Relaxed structures: P6/mmm SrAg5(0001) on P4bm Ba2TiSi2O8(100)

3 cells of SrAg5(0001) on 2 of Ba2TiSi2O8(100), with [01-10] along [01-1]; the film is strained by +4.5% and −0.1% in the plane and −1.7% along its normal. The learned potential PET-MAD placed the film on the substrate, for up to three pairs of terminations. DFT then relaxed up to 6 Å on each side of the interface, with the rest of the substrate held and the rest of the film rigid, and the same atoms of each slab alone.

The strained slab of P6/mmm SrAg5(0001) alone (45 Ag and 9 Sr atoms), relaxed in r2SCAN+rVV10:
54
Lattice="5.1564 8.5344 0 -5.1564 8.5344 0 0 0 25.6" pbc="T T F"
Ag -2.486 4.469 7.171
Ag 1.2 4.477 7.17
Ag -3.957 7.327 7.17
Ag 2.668 7.32 7.171
Ag -2.49 10.161 7.17
Ag 1.203 10.167 7.171
Sr -0.644 1.631 7.409
Sr -0.645 7.32 7.407
Sr -0.644 13.01 7.408
Ag -0.644 4.476 9.403
Ag -0.644 10.165 9.402
Ag -0.643 15.855 9.403
Ag -3.223 5.898 9.453
Ag 1.934 5.898 9.457
Ag -3.221 8.743 9.459
Ag 1.934 8.743 9.457
Ag -3.222 11.588 9.455
Ag 1.933 11.588 9.459
Ag -2.349 4.477 11.693
Ag 1.062 4.473 11.693
Ag -4.094 7.317 11.693
Ag 2.808 7.319 11.693
Ag -2.348 10.165 11.693
Ag 1.061 10.162 11.694
Sr -0.644 1.629 11.756
Sr -0.643 7.319 11.756
Sr -0.643 13.009 11.756
Ag -0.643 4.473 13.949
Ag -3.222 5.896 13.949
Ag 1.935 5.896 13.949
Ag -3.221 8.74 13.949
Ag 1.935 8.74 13.949
Ag -0.643 10.163 13.949
Ag -3.222 11.585 13.949
Ag 1.935 11.585 13.949
Ag -0.643 15.852 13.949
Ag -2.368 4.479 16.171
Ag 1.084 4.476 16.172
Ag -4.072 7.321 16.172
Ag 2.788 7.324 16.171
Ag -2.368 10.169 16.171
Ag 1.084 10.165 16.172
Sr -0.641 1.63 16.3
Sr -0.641 7.319 16.3
Sr -0.641 13.009 16.3
Ag -0.647 4.478 18.352
Ag -3.225 5.899 18.394
Ag 1.932 5.9 18.393
Ag -3.224 8.745 18.393
Ag 1.931 8.744 18.394
Ag -0.647 10.167 18.352
Ag -3.225 11.589 18.394
Ag 1.932 11.59 18.393
Ag -0.647 15.857 18.352

The interface (45 Ag, 20 Ba, 80 O, 20 Si, 9 Sr and 10 Ti atoms), relaxed in r2SCAN+rVV10:
184
Lattice="5.1564 8.5344 0 -5.1564 8.5344 0 0 0 48" pbc="T T F"
O -2.171 4.751 6.609
O -2.171 13.286 6.609
Ba -0.143 3.492 7.349
Ba -0.143 12.027 7.349
Si -2.708 5.61 7.836
Si 2.449 5.61 7.836
O 0.863 5.601 8.034
O 0.863 14.136 8.034
O -2.136 7.144 8.116
O 3.02 7.144 8.116
O -2.067 4.696 9.179
Ti -2.567 8.612 9.191
Ti 2.59 8.612 9.191
O -1.999 10.504 9.189
O 3.157 10.504 9.189
O -2.067 13.23 9.179
O -4.221 8.645 9.473
O 0.936 8.645 9.473
O 0.938 3.299 9.954
O 0.938 11.833 9.954
Si -2.622 11.861 9.953
Si 2.534 11.861 9.953
Ba 0.015 5.88 10.441
Ba 0.015 14.414 10.441
O -1.871 7.959 10.807
O 3.285 7.959 10.807
O -1.98 3.444 11.455
O -1.98 11.978 11.455
Ba 0.011 1.587 11.757
Ba 0.011 10.121 11.757
Si -2.535 7.442 12.215
Si 2.621 7.442 12.215
O -4.113 7.458 12.268
O 1.043 7.458 12.268
O -1.83 6.033 12.6
O 3.326 6.033 12.6
Ti -2.392 4.267 13.259
O 1.063 4.267 13.259
O -1.905 8.534 13.259
O 3.251 8.534 13.259
Ti -2.392 12.802 13.259
O 1.063 12.802 13.259
O -1.83 11.036 13.919
O 3.326 11.036 13.919
O -4.104 9.608 14.333
O 1.052 9.608 14.333
Si -2.512 9.627 14.352
Si 2.644 9.627 14.352
Ba -0.012 7.056 14.737
Ba -0.012 15.591 14.737
O -1.83 4.926 15.025
O -1.83 13.461 15.025
O -1.83 9.194 15.761
O 3.326 9.194 15.761
Ba -0.012 2.789 16.049
Ba -0.012 11.323 16.049
Si -2.512 5.36 16.434
Si 2.644 5.36 16.434
O 1.052 5.341 16.453
O 1.052 13.875 16.453
O -1.83 6.768 16.867
O 3.326 6.768 16.867
O -1.905 4.267 17.527
O -4.093 8.534 17.527
Ti -2.392 8.534 17.527
O 1.063 8.534 17.527
Ti 2.764 8.534 17.527
O -1.905 12.802 17.527
O -1.83 10.3 18.186
O 3.326 10.3 18.186
O 1.052 3.194 18.6
Si -2.512 11.709 18.619
O 1.052 11.728 18.6
Si 2.644 11.709 18.619
Ba -0.012 5.745 19.005
Ba -0.012 14.28 19.005
O -1.83 7.875 19.293
O 3.326 7.875 19.293
O -1.83 3.608 20.028
O -1.83 12.142 20.028
Ba -0.012 1.478 20.316
Ba -0.012 10.012 20.316
Si -2.512 7.441 20.701
Si 2.644 7.441 20.701
O -4.104 7.461 20.72
O 1.052 7.461 20.72
O -1.83 6.033 21.135
O 3.326 6.033 21.135
Ti -2.392 4.267 21.794
O 1.063 4.267 21.794
O -1.905 8.534 21.794
O 3.251 8.534 21.794
Ti -2.392 12.802 21.794
O 1.063 12.802 21.794
O -1.83 11.036 22.453
O 3.326 11.036 22.453
O -4.125 9.62 22.798
Si -2.544 9.63 22.836
O 1.036 9.612 22.811
Si 2.619 9.63 22.842
Ba 0.008 6.96 23.255
Ba 0.003 15.482 23.254
O -1.942 5.08 23.571
O -1.958 13.603 23.585
O -1.901 9.081 24.246
O 3.274 9.091 24.247
Ba 0.022 2.591 24.737
Ba 0 11.095 24.74
Si -2.607 5.212 25.048
O 0.955 13.732 25.031
O 0.948 5.249 25.058
Si 2.542 5.225 25.065
O -4.268 8.418 25.587
O 0.953 8.444 25.647
O -2.015 6.583 25.794
O 3.173 6.583 25.798
O -1.997 3.922 25.894
Ti -2.61 8.45 25.87
Ti 2.619 8.461 25.891
O -2.036 12.456 25.923
O -2.162 9.983 26.821
O 3.138 9.988 26.841
O 0.994 11.584 27.121
O 0.926 3.153 27.165
Si -2.653 11.507 27.228
Si 2.578 11.498 27.195
Ba -0.13 13.82 27.524
Ba -0.122 5.464 27.562
O -1.853 3.668 28.444
O -1.859 12.095 28.485
Ag -2.78 7.542 30.148
Ag 2.33 7.524 30.146
Ag 2.28 4.753 30.221
Ag -0.211 8.814 30.194
Ag 2.342 10.323 30.235
Ag -2.737 10.352 30.201
Ag 2.28 13.271 30.246
Ag -0.194 3.119 30.274
Ag -0.218 14.894 30.495
Sr -0.199 6.08 32.265
Sr -0.222 11.813 32.291
Sr -0.191 0.47 32.384
Ag 1.537 3.267 32.438
Ag -1.935 8.95 32.436
Ag 1.508 8.953 32.447
Ag -3.53 6.097 32.492
Ag 3.101 6.104 32.484
Ag 3.16 11.803 32.452
Ag -0.213 3.243 34.698
Ag -2.79 4.667 34.73
Ag 2.359 4.668 34.714
Ag -2.771 7.534 34.704
Ag 2.358 7.538 34.71
Ag -0.208 8.969 34.691
Ag -2.785 10.375 34.694
Ag 2.361 10.374 34.709
Ag -0.21 14.634 34.676
Sr -0.204 0.414 36.956
Ag -1.923 3.259 36.956
Ag 1.515 3.259 36.956
Ag -3.641 6.104 36.956
Sr -0.204 6.104 36.956
Ag 3.234 6.104 36.956
Ag -1.923 8.949 36.956
Ag 1.515 8.949 36.956
Sr -0.204 11.794 36.956
Ag -0.206 3.264 39.239
Ag -2.783 4.682 39.195
Ag 2.372 4.68 39.194
Ag -2.785 7.525 39.194
Ag 2.373 7.526 39.195
Ag -0.206 8.954 39.239
Ag -2.783 10.371 39.195
Ag 2.372 10.37 39.194
Ag -0.206 14.643 39.239
Sr -0.204 0.416 41.23
Sr -0.204 6.106 41.23
Sr -0.204 11.795 41.23
Ag 1.605 3.26 41.471
Ag -3.552 6.105 41.471
Ag 3.139 6.11 41.47
Ag -2.018 8.955 41.47
Ag 1.605 8.95 41.471
Ag 3.138 11.8 41.47

The strained slab of P6/mmm SrAg5(0001) alone (45 Ag and 9 Sr atoms), relaxed in r2SCAN+rVV10:
54
Lattice="5.1564 8.5344 0 -5.1564 8.5344 0 0 0 25.6" pbc="T T F"
Ag -0.193 3.247 7.226
Ag -2.772 4.67 7.179
Ag 2.384 4.67 7.179
Ag -2.773 7.515 7.179
Ag 2.385 7.515 7.179
Ag -0.193 8.937 7.226
Ag -2.772 10.36 7.179
Ag 2.384 10.36 7.179
Ag -0.193 14.627 7.226
Sr -0.193 0.402 9.214
Sr -0.193 6.092 9.214
Sr -0.193 11.781 9.214
Ag -1.939 3.247 9.401
Ag 1.553 3.247 9.401
Ag -3.604 6.092 9.401
Ag 3.217 6.092 9.401
Ag -1.939 8.937 9.401
Ag 1.553 8.936 9.401
Ag -0.192 3.247 11.63
Ag -2.77 4.669 11.637
Ag 2.386 4.669 11.636
Ag -2.771 7.514 11.636
Ag 2.386 7.514 11.637
Ag -0.192 8.937 11.63
Ag -2.77 10.359 11.637
Ag 2.386 10.359 11.636
Ag -0.192 14.626 11.63
Sr -0.191 0.401 13.881
Ag -1.91 3.246 13.881
Ag 1.528 3.246 13.881
Ag -3.628 6.091 13.881
Sr -0.191 6.091 13.881
Ag 3.247 6.091 13.881
Ag -1.91 8.935 13.881
Ag 1.528 8.935 13.881
Sr -0.191 11.78 13.881
Ag -2.77 4.668 16.12
Ag 2.385 4.667 16.119
Ag -2.772 7.512 16.119
Ag 2.386 7.513 16.12
Ag -2.77 10.358 16.12
Ag 2.385 10.357 16.119
Ag -0.193 3.251 16.164
Ag -0.193 8.94 16.164
Ag -0.193 14.63 16.164
Sr -0.191 0.403 18.155
Sr -0.191 6.093 18.155
Sr -0.191 11.782 18.155
Ag 1.618 3.247 18.395
Ag -3.539 6.092 18.395
Ag 3.151 6.097 18.395
Ag -2.005 8.942 18.395
Ag 1.618 8.937 18.395
Ag 3.151 11.787 18.395
